Relaxed structures from a DFT study of CF3C(O)O adsorbed on Ru(0001)

They can include metastable forms and reference structures, such as a clean host or a free molecule. Learned potentials proposed many of the starting structures, and made any amorphous part.

A slab (C2F3O2Ru64), relaxed in rev-vdW-DF2 with the first 32 atoms held:
71
Lattice="10.8425 0 0 -5.4212 9.3898 0 0 0 25" pbc="T T F"
Ru 0 1.565 6
Ru 2.711 1.565 6
Ru 5.421 1.565 6
Ru 8.132 1.565 6
Ru -1.355 3.912 6
Ru 1.355 3.912 6
Ru 4.066 3.912 6
Ru 6.777 3.912 6
Ru -2.711 6.26 6
Ru 0 6.26 6
Ru 2.711 6.26 6
Ru 5.421 6.26 6
Ru -4.066 8.607 6
Ru -1.355 8.607 6
Ru 1.355 8.607 6
Ru 4.066 8.607 6
Ru 1.355 0.783 8.138
Ru 4.066 0.783 8.138
Ru 6.777 0.783 8.138
Ru 9.487 0.783 8.138
Ru 0 3.13 8.138
Ru 2.711 3.13 8.138
Ru 5.421 3.13 8.138
Ru 8.132 3.13 8.138
Ru -1.355 5.477 8.138
Ru 1.355 5.477 8.138
Ru 4.066 5.477 8.138
Ru 6.777 5.477 8.138
Ru -2.711 7.825 8.138
Ru 0 7.825 8.138
Ru 2.711 7.825 8.138
Ru 5.421 7.825 8.138
Ru 0.008 1.561 10.278
Ru 2.716 1.558 10.27
Ru 5.425 1.559 10.272
Ru 8.139 1.56 10.267
Ru -1.35 3.912 10.27
Ru 1.358 3.91 10.27
Ru 4.074 3.908 10.271
Ru 6.784 3.905 10.271
Ru -2.701 6.257 10.277
Ru 0.008 6.255 10.265
Ru 2.714 6.253 10.272
Ru 5.427 6.258 10.269
Ru -4.057 8.6 10.27
Ru -1.349 8.604 10.266
Ru 1.36 8.602 10.269
Ru 4.074 8.603 10.266
Ru 4.087 0.783 12.329
Ru 6.777 0.778 12.333
Ru 9.448 0.754 12.316
Ru 5.425 3.125 12.332
Ru 8.117 3.13 12.324
Ru 2.759 3.157 12.315
Ru -1.362 5.496 12.328
Ru 1.371 5.491 12.33
Ru 4.067 5.476 12.332
Ru 6.78 5.475 12.329
Ru -2.695 7.805 12.328
Ru 0 7.822 12.335
Ru 2.712 7.823 12.332
Ru 5.416 7.804 12.325
Ru 1.355 0.777 12.364
Ru -0.003 3.125 12.365
O 1.235 0.96 14.466
O 0.112 2.936 14.466
C 0.672 1.947 15.018
C 0.607 1.912 16.566
F -0.545 1.301 16.938
F 1.636 1.225 17.086
F 0.613 3.152 17.083

A slab (C2F3O2Ru64), relaxed in rev-vdW-DF2 with the first 32 atoms held:
71
Lattice="10.8425 0 0 -5.4212 9.3898 0 0 0 25" pbc="T T F"
Ru 0 1.565 6
Ru 2.711 1.565 6
Ru 5.421 1.565 6
Ru 8.132 1.565 6
Ru -1.355 3.912 6
Ru 1.355 3.912 6
Ru 4.066 3.912 6
Ru 6.777 3.912 6
Ru -2.711 6.26 6
Ru 0 6.26 6
Ru 2.711 6.26 6
Ru 5.421 6.26 6
Ru -4.066 8.607 6
Ru -1.355 8.607 6
Ru 1.355 8.607 6
Ru 4.066 8.607 6
Ru 1.355 0.783 8.138
Ru 4.066 0.783 8.138
Ru 6.777 0.783 8.138
Ru 9.487 0.783 8.138
Ru 0 3.13 8.138
Ru 2.711 3.13 8.138
Ru 5.421 3.13 8.138
Ru 8.132 3.13 8.138
Ru -1.355 5.477 8.138
Ru 1.355 5.477 8.138
Ru 4.066 5.477 8.138
Ru 6.777 5.477 8.138
Ru -2.711 7.825 8.138
Ru 0 7.825 8.138
Ru 2.711 7.825 8.138
Ru 5.421 7.825 8.138
Ru 0.008 1.561 10.278
Ru 2.716 1.558 10.27
Ru 5.425 1.559 10.272
Ru 8.139 1.56 10.267
Ru -1.35 3.912 10.27
Ru 1.358 3.91 10.27
Ru 4.074 3.908 10.271
Ru 6.784 3.905 10.271
Ru -2.701 6.257 10.277
Ru 0.008 6.255 10.265
Ru 2.714 6.253 10.272
Ru 5.427 6.258 10.269
Ru -4.057 8.6 10.27
Ru -1.349 8.604 10.266
Ru 1.36 8.602 10.269
Ru 4.074 8.603 10.266
Ru 4.087 0.783 12.329
Ru 6.777 0.778 12.333
Ru 9.448 0.753 12.316
Ru 5.425 3.125 12.332
Ru 8.117 3.13 12.324
Ru 2.759 3.157 12.315
Ru -1.362 5.496 12.328
Ru 1.371 5.491 12.33
Ru 4.067 5.476 12.332
Ru 6.78 5.475 12.329
Ru -2.695 7.805 12.328
Ru 0 7.822 12.336
Ru 2.712 7.823 12.332
Ru 5.416 7.803 12.325
Ru 1.355 0.777 12.364
Ru -0.002 3.125 12.365
O 1.233 0.957 14.468
O 0.112 2.933 14.465
C 0.673 1.945 15.018
C 0.628 1.953 16.568
F -0.646 1.752 16.977
F 1.043 3.143 17.044
F 1.399 0.99 17.093

A slab (C2F3O2Ru64), relaxed in rev-vdW-DF2 with the first 32 atoms held:
71
Lattice="10.8425 0 0 -5.4212 9.3898 0 0 0 25" pbc="T T F"
Ru 0 1.565 6
Ru 2.711 1.565 6
Ru 5.421 1.565 6
Ru 8.132 1.565 6
Ru -1.355 3.912 6
Ru 1.355 3.912 6
Ru 4.066 3.912 6
Ru 6.777 3.912 6
Ru -2.711 6.26 6
Ru 0 6.26 6
Ru 2.711 6.26 6
Ru 5.421 6.26 6
Ru -4.066 8.607 6
Ru -1.355 8.607 6
Ru 1.355 8.607 6
Ru 4.066 8.607 6
Ru 1.355 0.783 8.138
Ru 4.066 0.783 8.138
Ru 6.777 0.783 8.138
Ru 9.487 0.783 8.138
Ru 0 3.13 8.138
Ru 2.711 3.13 8.138
Ru 5.421 3.13 8.138
Ru 8.132 3.13 8.138
Ru -1.355 5.477 8.138
Ru 1.355 5.477 8.138
Ru 4.066 5.477 8.138
Ru 6.777 5.477 8.138
Ru -2.711 7.825 8.138
Ru 0 7.825 8.138
Ru 2.711 7.825 8.138
Ru 5.421 7.825 8.138
Ru 0.008 1.558 10.271
Ru 2.716 1.565 10.27
Ru 5.424 1.563 10.27
Ru 8.14 1.561 10.271
Ru -1.35 3.911 10.269
Ru 1.365 3.91 10.277
Ru 4.074 3.907 10.265
Ru 6.779 3.906 10.271
Ru -2.703 6.256 10.266
Ru 0.008 6.253 10.27
Ru 2.717 6.257 10.266
Ru 5.426 6.254 10.269
Ru -4.058 8.602 10.267
Ru -1.348 8.603 10.278
Ru 1.361 8.601 10.27
Ru 4.069 8.601 10.272
Ru 1.341 0.782 12.324
Ru 6.825 0.81 12.315
Ru 9.491 0.778 12.332
Ru 0.003 3.127 12.329
Ru 2.704 3.149 12.328
Ru 5.437 3.144 12.33
Ru 8.133 3.129 12.332
Ru -1.36 5.456 12.325
Ru 1.371 5.457 12.328
Ru 4.066 5.475 12.335
Ru 6.778 5.476 12.332
Ru -2.749 7.796 12.316
Ru 2.732 7.825 12.329
Ru 5.422 7.821 12.333
Ru 4.064 0.778 12.365
Ru 0 7.82 12.365
O 4.184 0.592 14.466
O -0.115 8.006 14.467
C -0.666 8.999 15.018
C -0.595 9.051 16.567
F 5.903 0.4 16.93
F 3.726 0.235 17.083
F -0.463 7.824 17.094

A slab (C2F3O2Ru64), relaxed in rev-vdW-DF2 with the first 32 atoms held:
71
Lattice="10.8425 0 0 -5.4212 9.3898 0 0 0 25" pbc="T T F"
Ru 0 1.565 6
Ru 2.711 1.565 6
Ru 5.421 1.565 6
Ru 8.132 1.565 6
Ru -1.355 3.912 6
Ru 1.355 3.912 6
Ru 4.066 3.912 6
Ru 6.777 3.912 6
Ru -2.711 6.26 6
Ru 0 6.26 6
Ru 2.711 6.26 6
Ru 5.421 6.26 6
Ru -4.066 8.607 6
Ru -1.355 8.607 6
Ru 1.355 8.607 6
Ru 4.066 8.607 6
Ru 1.355 0.783 8.138
Ru 4.066 0.783 8.138
Ru 6.777 0.783 8.138
Ru 9.487 0.783 8.138
Ru 0 3.13 8.138
Ru 2.711 3.13 8.138
Ru 5.421 3.13 8.138
Ru 8.132 3.13 8.138
Ru -1.355 5.477 8.138
Ru 1.355 5.477 8.138
Ru 4.066 5.477 8.138
Ru 6.777 5.477 8.138
Ru -2.711 7.825 8.138
Ru 0 7.825 8.138
Ru 2.711 7.825 8.138
Ru 5.421 7.825 8.138
Ru 0.007 1.565 10.272
Ru 2.718 1.56 10.271
Ru 5.428 1.565 10.272
Ru 8.139 1.564 10.269
Ru -1.347 3.908 10.265
Ru 1.358 3.911 10.27
Ru 4.075 3.911 10.27
Ru 6.783 3.908 10.266
Ru -2.704 6.253 10.277
Ru 0.003 6.255 10.27
Ru 2.718 6.255 10.278
Ru 5.432 6.256 10.27
Ru -4.062 8.603 10.27
Ru -1.345 8.604 10.271
Ru 1.363 8.603 10.267
Ru 4.074 8.602 10.266
Ru 1.357 0.782 12.332
Ru 4.072 0.782 12.332
Ru 6.78 0.784 12.332
Ru 9.489 0.782 12.332
Ru -0.004 3.109 12.33
Ru 2.711 3.074 12.315
Ru 5.431 3.112 12.328
Ru 8.134 3.131 12.335
Ru -1.375 5.474 12.328
Ru 6.802 5.474 12.328
Ru -2.707 7.823 12.329
Ru -0.007 7.838 12.324
Ru 5.437 7.84 12.325
Ru 2.716 7.873 12.316
Ru 1.358 5.482 12.365
Ru 4.07 5.48 12.364
O 1.578 5.467 14.469
O 3.85 5.486 14.465
C 2.714 5.467 15.018
C 2.746 5.423 16.568
F 3.271 4.244 16.974
F 3.522 6.417 17.046
F 1.521 5.546 17.096
